Relaxed structures: P3121 BaZnO2(0001) on P-3m1 BaMg2P2(0001)

4 cells of BaZnO2(0001) on 7 of BaMg2P2(0001), with [11-20] along [5-4-10]; the film is strained by −1.8% and −1.8% in the plane and +2.1% along its normal. The learned potential PET-MAD placed the film on the substrate, for up to three pairs of terminations. DFT then relaxed up to 6 Å on each side of the interface, with the rest of the substrate held and the rest of the film rigid, and the same atoms of each slab alone.

The interface (57 Ba, 42 Mg, 72 O, 42 P and 36 Zn atoms), relaxed in r2SCAN+rVV10:
249
Lattice="-2.175 11.3017 0 -8.7 -7.5345 0 0 0 56" pbc="T T F"
Mg -8.706 -2.51 6.516
Mg -4.356 -2.51 6.516
Mg -6.531 1.257 6.516
Mg -2.181 1.257 6.516
Mg -8.706 5.025 6.516
Mg -4.356 5.025 6.516
Mg -2.181 8.792 6.516
P -8.704 -5.023 7.067
P -6.529 -1.256 7.067
P -2.179 -1.256 7.067
P -8.704 2.512 7.067
P -4.354 2.512 7.067
P -6.529 6.279 7.067
P -2.179 6.279 7.067
Ba -8.699 -7.531 9.248
Ba -6.524 -3.764 9.248
Ba -8.699 0.003 9.248
Ba -4.349 0.003 9.248
Ba -6.524 3.77 9.248
Ba -2.174 3.77 9.248
Ba -4.349 7.538 9.248
P -8.7 -2.512 11.333
P -4.35 -2.511 11.333
P -6.525 1.256 11.333
P -2.175 1.256 11.333
P -8.7 5.023 11.333
P -4.35 5.023 11.333
P -2.175 8.79 11.333
Mg -8.7 -5.023 12.092
Mg -6.525 -1.256 12.092
Mg -2.175 -1.256 12.092
Mg -8.7 2.512 12.092
Mg -4.35 2.512 12.092
Mg -6.525 6.279 12.092
Mg -2.175 6.279 12.092
Mg -8.7 -2.512 13.95
Mg -4.35 -2.511 13.95
Mg -6.525 1.256 13.95
Mg -2.175 1.256 13.95
Mg -8.7 5.023 13.95
Mg -4.35 5.023 13.95
Mg -2.175 8.79 13.95
P -8.7 -5.023 14.709
P -6.525 -1.256 14.709
P -2.175 -1.256 14.709
P -8.7 2.512 14.709
P -4.35 2.512 14.709
P -6.525 6.279 14.709
P -2.175 6.279 14.709
Ba -6.525 -3.767 16.81
Ba -8.7 0 16.81
Ba -4.35 0 16.81
Ba 0 0 16.81
Ba -6.525 3.767 16.81
Ba -2.175 3.767 16.81
Ba -4.35 7.535 16.81
P -8.7 -2.512 18.912
P -4.35 -2.511 18.912
P -6.525 1.256 18.912
P -2.175 1.256 18.912
P -8.7 5.023 18.912
P -4.35 5.023 18.912
P -2.175 8.79 18.912
Mg -8.7 -5.023 19.671
Mg -6.525 -1.256 19.671
Mg -2.175 -1.256 19.671
Mg -8.7 2.512 19.671
Mg -4.35 2.512 19.671
Mg -6.525 6.279 19.671
Mg -2.175 6.279 19.671
Mg -8.7 -2.512 21.528
Mg -4.35 -2.511 21.528
Mg -6.525 1.256 21.528
Mg -2.175 1.256 21.528
Mg -8.7 5.023 21.528
Mg -4.35 5.023 21.528
Mg -2.175 8.79 21.528
P -8.7 -5.023 22.287
P -6.525 -1.256 22.287
P -2.175 -1.256 22.287
P -8.7 2.512 22.287
P -4.35 2.512 22.287
P -6.525 6.279 22.287
P -2.175 6.279 22.287
Ba -8.654 -0.035 24.28
Ba -2.143 3.709 24.29
Ba -6.45 3.801 24.265
Ba -0.146 0.134 24.438
Ba -4.48 7.579 24.382
Ba -4.331 -0.098 24.55
Ba -6.567 -3.694 24.582
P -8.634 4.992 26.137
P -2.161 8.828 26.172
P -6.641 1.245 26.461
Mg -8.702 2.627 26.573
P -4.224 4.878 26.726
Mg -2.268 6.412 26.736
P -4.338 -2.633 26.808
P -8.794 -2.349 26.793
P -2.312 1.198 26.956
Mg -4.567 2.355 27.194
Mg -6.588 6.018 27.41
Mg -1.996 -1.597 27.633
Mg -6.345 -1.106 27.612
Mg -1.984 3.641 27.734
Ba -7.934 -5.186 28.756
Ba -9.254 0.53 29.075
O -7.36 5.696 29.161
O -3.174 9.193 29.296
O -6.683 -0.407 29.41
O -1.513 3.491 29.597
Zn -5.075 -4.109 30.148
Zn -6.276 1.182 30.218
Zn -0.905 -0.591 30.309
Zn -2.037 5.04 30.405
O -8.445 -6.794 30.851
O -9.76 -1.007 30.982
O -5.348 2.519 31.043
Ba -7.959 4.063 31.113
Ba -2.791 1.958 31.169
O -6.818 -4.372 31.304
O -4.319 -2.928 31.26
O -8.032 1.447 31.349
Ba -3.978 7.709 31.262
Ba -7.144 -1.842 31.401
O -3.519 5.144 31.62
O -2.307 -0.512 31.698
Zn -8.182 -5.336 32.238
Zn -4.872 4.038 32.32
Zn -3.795 -1.438 32.413
Zn -9.282 0.399 32.354
O -1.07 2.693 33.192
O -6.478 4.585 33.224
O -5.425 -0.977 33.285
O -2.196 8.348 33.26
Ba -5.107 -4.209 33.528
Ba -6.217 1.468 33.52
Ba -0.61 -0.431 33.619
Ba -1.806 5.219 33.607
O -8.374 -0.763 33.749
O -9.421 4.938 33.733
O -4.066 2.927 33.798
O -5.179 8.602 33.841
Zn -2.466 2.322 34.607
Zn -7.9 4.232 34.624
Zn -6.819 -1.399 34.671
Zn -3.593 7.996 34.656
O -6.451 -3.058 35.532
O -2.101 0.709 35.532
O -7.539 2.593 35.532
O -3.189 6.36 35.532
Ba -8.234 -4.941 35.799
Ba -3.884 -1.174 35.799
Ba -9.322 0.71 35.799
Ba -4.972 4.477 35.799
O -6.259 -0.101 36.063
O -1.909 3.666 36.063
O -7.347 5.55 36.063
O -2.997 9.317 36.063
Zn -5.404 -4.081 36.93
Zn -1.054 -0.314 36.93
Zn -6.492 1.57 36.93
Zn -2.142 5.337 36.93
O -8.512 -6.715 37.817
O -4.162 -2.947 37.817
O -9.6 -1.064 37.817
O -5.25 2.704 37.817
Ba -7.079 -1.663 38.08
Ba -2.728 2.105 38.08
Ba -8.166 3.988 38.08
Ba -3.816 7.756 38.08
O -6.816 -4.262 38.342
O -2.466 -0.495 38.342
O -7.904 1.389 38.342
O -3.554 5.156 38.342
Zn -8.152 -5.294 39.209
Zn -3.802 -1.527 39.209
Zn -9.239 0.357 39.209
Zn -4.889 4.124 39.209
O -5.407 -1.021 40.093
O -1.057 2.746 40.093
O -6.495 4.63 40.093
O -2.145 8.397 40.093
Ba -5.06 -4.186 40.362
Ba -0.71 -0.419 40.362
Ba -6.147 1.465 40.362
Ba -1.797 5.232 40.362
O -8.38 -0.774 40.627
O -4.03 2.993 40.627
O -9.468 4.877 40.627
O -5.118 8.644 40.627
Zn -6.817 -1.414 41.494
Zn -2.467 2.354 41.494
Zn -7.904 4.237 41.494
Zn -3.555 8.004 41.494
O -6.451 -3.058 42.375
O -2.101 0.709 42.375
O -7.539 2.593 42.375
O -3.189 6.36 42.375
Ba -8.234 -4.941 42.641
Ba -3.884 -1.174 42.641
Ba -9.322 0.71 42.641
Ba -4.972 4.477 42.641
O -6.259 -0.101 42.905
O -1.909 3.666 42.905
O -7.347 5.55 42.905
O -2.997 9.317 42.905
Zn -5.404 -4.081 43.773
Zn -1.054 -0.314 43.773
Zn -6.492 1.57 43.773
Zn -2.142 5.337 43.773
O -8.473 -6.744 44.6
O -9.56 -1.093 44.6
O -4.275 -2.881 44.722
O -5.363 2.77 44.722
Ba -2.836 2.069 44.808
Ba -3.924 7.72 44.808
Ba -7.04 -1.642 44.914
Ba -8.128 4.009 44.914
O -6.909 -4.257 45.152
O -2.466 -0.526 45.171
O -7.996 1.394 45.152
O -3.554 5.125 45.171
Zn -8.204 -5.353 46.045
Zn -9.292 0.298 46.045
Zn -3.786 -1.494 46.138
Zn -4.874 4.157 46.138
O -1.2 2.581 46.786
O -2.287 8.232 46.786
O -5.324 -0.925 47.081
O -6.412 4.725 47.081
Ba -5.207 -4.237 47.194
Ba -0.641 -0.534 47.203
Ba -6.295 1.414 47.194
Ba -1.728 5.117 47.203
O -8.265 -0.875 47.306
O -9.352 4.776 47.306
O -4 2.972 47.538
O -5.088 8.623 47.538
Zn -2.547 1.889 48.004
Zn -3.635 7.54 48.004
Zn -6.984 -1.728 48.235
Zn -8.072 3.923 48.235
O -2.375 0.331 48.884
O -3.462 5.982 48.884
O -6.008 -2.858 49.203
O -7.096 2.793 49.203
Ba -3.94 -1.44 49.477
Ba -5.027 4.211 49.477

The strained slab of P3121 BaZnO2(0001) alone (36 Ba, 72 O and 36 Zn atoms), relaxed in r2SCAN+rVV10:
144
Lattice="-2.175 11.3017 0 -8.7 -7.5345 0 0 0 33.6" pbc="T T F"
Ba -8.094 -5.167 6.521
Ba -9.181 0.484 6.521
O -6.737 -0.053 6.811
O -7.824 5.598 6.811
O -1.496 3.435 7.126
O -2.583 9.086 7.126
Zn -5.168 -4.29 7.782
Zn -6.256 1.361 7.782
Zn -0.83 -0.693 7.992
Zn -1.917 4.958 7.992
O -8.57 -6.69 8.461
O -9.658 -1.039 8.461
O -4.273 -3.038 8.714
O -5.36 2.613 8.714
Ba -6.99 -1.639 8.832
Ba -2.794 1.995 8.809
Ba -8.077 4.011 8.832
Ba -3.881 7.646 8.809
O -6.964 -4.19 8.95
O -8.051 1.461 8.95
O -2.332 -0.551 9.217
O -3.42 5.099 9.217
Zn -8.216 -5.268 9.882
Zn -3.772 -1.543 9.949
Zn -9.303 0.383 9.882
Zn -4.86 4.108 9.949
O -5.383 -1.005 10.843
O -1.111 2.67 10.834
O -6.47 4.646 10.843
O -2.198 8.321 10.834
Ba -5.137 -4.185 11.106
Ba -6.224 1.465 11.106
Ba -0.655 -0.435 11.213
Ba -1.742 5.215 11.213
O -8.343 -0.741 11.296
O -9.43 4.909 11.296
O -4.095 2.933 11.41
O -5.182 8.584 11.41
Zn -6.812 -1.408 12.225
Zn -2.508 2.329 12.229
Zn -7.9 4.243 12.225
Zn -3.596 7.98 12.229
O -6.461 -3.06 13.118
O -2.11 0.707 13.118
O -7.548 2.59 13.118
O -3.198 6.358 13.118
Ba -8.244 -4.944 13.384
Ba -3.894 -1.176 13.384
Ba -9.331 0.707 13.384
Ba -4.981 4.475 13.384
O -6.269 -0.104 13.648
O -1.919 3.664 13.648
O -7.356 5.547 13.648
O -3.006 9.314 13.648
Zn -5.414 -4.084 14.516
Zn -1.064 -0.317 14.516
Zn -6.501 1.567 14.516
Zn -2.151 5.334 14.516
O -8.522 -6.717 15.403
O -4.172 -2.95 15.403
O -9.609 -1.066 15.403
O -5.259 2.701 15.403
Ba -7.088 -1.665 15.665
Ba -2.738 2.102 15.665
Ba -8.175 3.986 15.665
Ba -3.825 7.753 15.665
O -6.826 -4.265 15.927
O -2.476 -0.498 15.927
O -7.913 1.386 15.927
O -3.563 5.153 15.927
Zn -8.161 -5.297 16.795
Zn -3.811 -1.53 16.795
Zn -9.249 0.354 16.795
Zn -4.899 4.121 16.795
O -5.417 -1.023 17.678
O -1.067 2.744 17.678
O -6.504 4.627 17.678
O -2.154 8.395 17.678
Ba -5.069 -4.188 17.947
Ba -0.719 -0.421 17.947
Ba -6.157 1.462 17.947
Ba -1.807 5.23 17.947
O -8.39 -0.777 18.213
O -4.04 2.99 18.213
O -9.477 4.874 18.213
O -5.127 8.641 18.213
Zn -6.826 -1.416 19.08
Zn -2.476 2.351 19.08
Zn -7.914 4.235 19.08
Zn -3.564 8.002 19.08
O -6.461 -3.06 19.961
O -2.11 0.707 19.961
O -7.548 2.59 19.961
O -3.198 6.358 19.961
Ba -8.244 -4.944 20.227
Ba -3.894 -1.176 20.227
Ba -9.331 0.707 20.227
Ba -4.981 4.475 20.227
O -6.269 -0.104 20.491
O -1.919 3.664 20.491
O -7.356 5.547 20.491
O -3.006 9.314 20.491
Zn -5.414 -4.084 21.359
Zn -1.064 -0.317 21.359
Zn -6.501 1.567 21.359
Zn -2.151 5.334 21.359
O -8.482 -6.747 22.186
O -9.57 -1.096 22.186
O -4.285 -2.884 22.308
O -5.372 2.767 22.308
Ba -2.846 2.067 22.393
Ba -3.933 7.718 22.393
Ba -7.05 -1.645 22.499
Ba -8.137 4.006 22.499
O -6.918 -4.26 22.737
O -8.006 1.391 22.737
O -2.476 -0.529 22.756
O -3.563 5.122 22.756
Zn -8.214 -5.355 23.63
Zn -9.301 0.295 23.63
Zn -3.795 -1.496 23.723
Zn -4.883 4.154 23.723
O -1.209 2.579 24.372
O -2.296 8.23 24.372
O -5.334 -0.928 24.667
O -6.421 4.723 24.667
Ba -5.217 -4.24 24.78
Ba -0.65 -0.536 24.789
Ba -6.304 1.411 24.78
Ba -1.738 5.115 24.789
O -8.274 -0.877 24.891
O -9.361 4.774 24.891
O -4.01 2.969 25.124
O -5.097 8.62 25.124
Zn -2.557 1.886 25.59
Zn -3.644 7.537 25.59
Zn -6.994 -1.731 25.821
Zn -8.081 3.92 25.821
O -2.384 0.328 26.47
O -3.472 5.979 26.47
O -6.017 -2.86 26.788
O -7.105 2.79 26.788
Ba -3.949 -1.442 27.063
Ba -5.037 4.209 27.063
